Relaxed structures from a DFT study of the gas-phase protolysis Mo(CH2CHCH2)Cp(CO)2 + HCOOH → Mo(HCOO)Cp(CO)2 + CH3CHCH2

They can include metastable forms and fragments. Learned potentials proposed many of the starting structures.

A free molecule (8 C, 6 H, 1 Mo and 4 O atoms, singlet), relaxed in ωB97X-D3(BJ):
19
pbc="F F F"
Mo -0.299 0.001 -0.407
C 1.913 -0.177 -0.068
H 2.619 -0.293 -0.888
C 1.291 -1.236 0.669
H 1.42 -2.303 0.495
C 0.537 -0.648 1.731
H -0.077 -1.19 2.45
C 0.664 0.754 1.642
H 0.165 1.483 2.281
C 1.498 1.059 0.523
H 1.814 2.056 0.218
C -0.117 1.111 -2.024
O 0.035 1.751 -2.966
C -0.335 -1.316 -1.872
O -0.309 -2.084 -2.726
O -2.036 1.276 0.003
C -2.748 0.263 0.247
H -3.806 0.377 0.552
O -2.231 -0.884 0.14
